Relaxed structures: VN

In VN, every N atom was replaced by P or As. Each began in the structure of VN, and the atoms and the lattice relaxed within its symmetry.

VN (I41md), relaxed in LDA (VASP):
{"group": "I4_1md", "cell": {"a": 2.646, "c": 9.387}, "sites": [["N", "4a", 0, 0, 0.5829], ["V", "4a", 0, 0, 0.0003]]}

VN (I41md), relaxed in optPBE-vdW (VASP):
{"group": "I4_1md", "cell": {"a": 2.694, "c": 9.568}, "sites": [["N", "4a", 0, 0, 0.5828], ["V", "4a", 0, 0, 0.0004]]}

VP (I41md), relaxed in LDA (VASP):
{"group": "I4_1md", "cell": {"a": 3.122, "c": 10.412}, "sites": [["P", "4a", 0, 0, 0.5823], ["V", "4a", 0, 0, 0.0009]]}

VP (I41md), relaxed in optPBE-vdW (VASP):
{"group": "I4_1md", "cell": {"a": 3.182, "c": 10.689}, "sites": [["P", "4a", 0, 0, 0.5827], ["V", "4a", 0, 0, 0.0005]]}

VAs (I41md), relaxed in LDA (VASP):
{"group": "I4_1md", "cell": {"a": 3.253, "c": 10.846}, "sites": [["As", "4a", 0, 0, 0.5821], ["V", "4a", 0, 0, 0.0011]]}

VAs (I41md), relaxed in optPBE-vdW (VASP):
{"group": "I4_1md", "cell": {"a": 3.326, "c": 11.171}, "sites": [["As", "4a", 0, 0, 0.5825], ["V", "4a", 0, 0, 0.0007]]}
